Relaxed structures from a DFT study of these cases:
- the sublimation Li2(hmds)2(C4H10O)2(s) → Li2(hmds)2(C4H10O)2(g) (C4H10O has SMILES CCOCC); molecular crystal, 2 formula units per primitive cell
- the sublimation 1/2 Li2(hmds)2(C4H10O)2(s) → LiC10H28NOSi2(g) (C4H10O has SMILES CCOCC); molecular crystal, 2 formula units per primitive cell
- solid Li2(hmds)2(C4H10O)2 (C4H10O has SMILES CCOCC); molecular crystal, 2 formula units per primitive cell
- gaseous Li2(hmds)2(C4H10O)2 (C4H10O has SMILES CCOCC); 2 formula units per primitive cell
- gaseous LiC10H28NOSi2, the monomer of Li2(hmds)2(C4H10O)2 (C4H10O has SMILES CCOCC); 2 formula units per primitive cell

They can include metastable forms, forms that only their symmetry keeps from distorting, and reference structures, such as a clean host or a free molecule. Many lattices were held, and may come from another functional.

The crystal (LiC10H28NOSi2), relaxed in rev-vdW-DF2 with the lattice free:
{"group": "P-4n2", "cell": {"a": 9.641, "c": 16.707}, "sites": [["C", "8i", 0.0027, 0.3073, 0.5079], ["C", "8i", 0.05, 0.7353, 0.1751], ["C", "8i", 0.0797, 0.7671, 0.9247], ["C", "8i", 0.0956, 0.7942, 0.6673], ["C", "8i", 0.2065, 0.7186, 0.177], ["H", "8i", 0.0007, 0.3857, 0.4599], ["H", "8i", 0.0031, 0.3332, 0.2181], ["H", "8i", 0.0043, 0.15, 0.6695], ["H", "8i", 0.0081, 0.2337, 0.9671], ["H", "8i", 0.0117, 0.7093, 0.1148], ["H", "8i", 0.02, 0.8431, 0.1882], ["H", "8i", 0.0468, 0.8276, 0.872], ["H", "8i", 0.0502, 0.7864, 0.4852], ["H", "8i", 0.1094, 0.7371, 0.3325], ["H", "8i", 0.1121, 0.279, 0.5181], ["H", "8i", 0.1286, 0.7753, 0.7296], ["H", "8i", 0.1344, 0.1721, 0.3597], ["H", "8i", 0.1655, 0.824, 0.9535], ["H", "8i", 0.2188, 0.2549, 0.8705], ["Li", "4g", 0.0894, 0.4106, 0.75], ["N", "4h", 0, 0.5, 0.6535], ["O", "4g", 0.2306, 0.2694, 0.75], ["Si", "8i", 0.0841, 0.631, 0.6037]]}

A free molecule (20 C, 56 H, 2 Li, 2 N, 2 O and 4 Si atoms), relaxed in rev-vdW-DF2:
86
pbc="F F F"
H -4.054 0.713 -4.156
H -4.682 1.745 -2.856
H -4.136 0.082 -2.492
H -3.187 4.852 -0.718
H -3.093 4.231 -2.378
H -1.614 4.338 -1.379
H 5.434 -2.102 0.52
H 4.925 -1.99 2.216
H 4.661 -0.609 1.111
H 1.807 -3.463 4.354
H 2.85 -3.987 3.018
H 1.09 -3.811 2.76
H -1.784 0.705 -3.19
H -2.307 2.389 -3.441
H -2.594 2.66 0.243
H -4.014 2.47 -0.814
H 3.105 -2.034 -0.288
H 3.28 -3.368 0.878
H 1.273 -1.331 3.235
H 3.041 -1.491 3.377
H 3.645 0.423 -1.068
H 3.953 0.958 -2.736
H 3.673 -0.766 -2.396
H 0.154 2.629 -2.425
H 1.897 2.964 -2.453
H 1.105 2.549 -0.924
H 0.166 0.519 -4.537
H 1.812 1.137 -4.791
H 1.529 -0.613 -4.678
H -2.297 -1.78 -2.482
H -1.675 -3.25 -3.264
H -1.271 -1.652 -3.934
H 0.716 -3.505 0.132
H -0.696 -4.173 -0.711
H -0.887 -2.768 0.35
H 2.424 -3.126 -2.288
H 1.703 -2.641 -3.837
H 1.156 -4.124 -3.03
H -1.1 -2.379 2.781
H -2.608 -1.992 3.641
H -1.081 -1.226 4.141
H -3.383 1.953 2.372
H -2.654 1.477 3.921
H -4.05 0.583 3.285
H -3.578 0.002 0.12
H -3.886 -1.435 1.114
H -2.549 -1.439 -0.048
H -0.247 3.735 0.769
H 0.33 4.284 2.359
H -1.321 3.644 2.189
H 0.792 0.654 4.453
H -0.578 1.776 4.594
H 1.081 2.405 4.536
H 2.707 0.874 2.173
H 2.685 2.644 2.05
H 2.332 1.658 0.622
O -2.191 1.684 -1.475
O 2.191 -1.684 1.475
Li -0.843 0.648 -0.567
Li 0.843 -0.648 0.567
C -3.93 0.978 -3.095
C -2.69 4.11 -1.361
C 4.654 -1.707 1.188
C 1.966 -3.382 3.268
C -2.51 1.466 -2.868
C -2.938 2.721 -0.799
C 3.307 -2.269 0.767
C 2.141 -1.918 2.9
C 3.363 0.256 -2.122
C 1.124 2.319 -2.002
C 1.224 0.363 -4.269
C -1.421 -2.211 -2.995
C -0.216 -3.233 -0.39
C 1.48 -3.084 -2.855
C -1.663 -1.563 3.266
C -3.111 1.088 2.998
C -3.087 -0.81 0.68
C -0.279 3.518 1.85
C 0.407 1.634 4.125
C 2.179 1.724 1.711
N 0.542 -0.545 -1.427
N -0.542 0.545 1.427
Si 1.502 0.498 -2.396
Si 0.131 -2.143 -1.908
Si -1.985 -0.127 2.071
Si 0.352 1.771 2.233

A free molecule (10 C, 28 H, 1 Li, 1 N, 1 O and 2 Si atoms), relaxed in rev-vdW-DF2:
43
pbc="F F F"
H 1.607 -2.163 -3.018
H 0.555 -3.515 -2.546
H 1.501 -2.641 -1.306
H -4.084 -2.963 -2.303
H -3.054 -1.664 -2.944
H -3.791 -1.497 -1.329
H 0.19 -0.554 -1.711
H -0.776 -1.373 -2.972
H -2.417 -3.43 -0.483
H -1.673 -3.624 -2.084
H -1.362 2.295 3.188
H -1.617 3.786 2.241
H 0.022 3.319 2.757
H -2.434 0.884 -0.744
H -3.131 2.237 0.157
H -2.918 0.689 0.972
H 0.014 2.652 -1.502
H -0.768 4.007 -0.644
H 0.906 3.546 -0.253
H 2.724 -0.12 -1.035
H 4.054 0.409 0.023
H 2.88 1.595 -0.6
H 1.623 -1.7 2.804
H 3.223 -1.714 2.027
H 1.789 -2.217 1.109
H 1.97 1.308 3.597
H 2.51 2.479 2.373
H 3.607 1.183 2.902
Li -0.93 -0.827 0.53
N 0.231 0.53 0.959
O -1.118 -1.94 -0.987
C 0.925 -2.526 -2.235
C -3.33 -2.209 -2.03
C -0.201 -1.528 -2.043
C -2.128 -2.89 -1.398
C -0.94 2.928 2.39
C -2.446 1.378 0.245
C -0.087 3.147 -0.522
C 2.988 0.568 -0.214
C 2.155 -1.495 1.86
C 2.555 1.418 2.669
Si -0.7 1.934 0.798
Si 1.876 0.297 1.302

A free molecule (10 C, 28 H, 1 Li, 1 N, 1 O and 2 Si atoms), relaxed in rev-vdW-DF2:
43
pbc="F F F"
H 3.24 2.213 1.437
H 2.134 2.919 0.235
H 2.111 1.154 0.556
H -3.327 2.207 2.516
H -2.537 1.113 1.362
H -2.659 2.87 1.006
H 1.304 1.599 2.906
H 1.297 3.36 2.574
H -1.135 3.363 2.963
H -1.013 1.606 3.298
H -1.955 -3.198 -0.083
H -0.731 -4.264 0.655
H -0.596 -3.8 -1.058
H 0.294 -0.639 2.588
H -0.166 -2.327 2.892
H -1.381 -1.177 2.289
H 2.61 -1.642 0.804
H 2.111 -3.319 1.138
H 2.3 -2.757 -0.542
H 2.341 -0.27 -2.68
H 1.453 -0.532 -4.207
H 1.677 -1.873 -3.059
H -1.354 1.9 -2.108
H -0.425 1.784 -3.598
H 0.426 2.152 -2.101
H -1.54 -0.956 -4.25
H -2.514 -0.939 -2.755
H -1.434 -2.306 -3.095
Li -0.358 1.174 -0.024
N -0.123 -0.565 -0.575
O -0.118 2.247 1.533
C 2.226 2.149 1.016
C -2.497 2.124 1.8
C 1.201 2.361 2.111
C -1.179 2.358 2.505
C -0.879 -3.434 -0.056
C -0.321 -1.474 2.211
C 1.955 -2.461 0.462
C 1.481 -0.79 -3.135
C -0.393 1.538 -2.524
C -1.533 -1.212 -3.177
Si 0.141 -1.91 0.42
Si -0.132 -0.344 -2.251
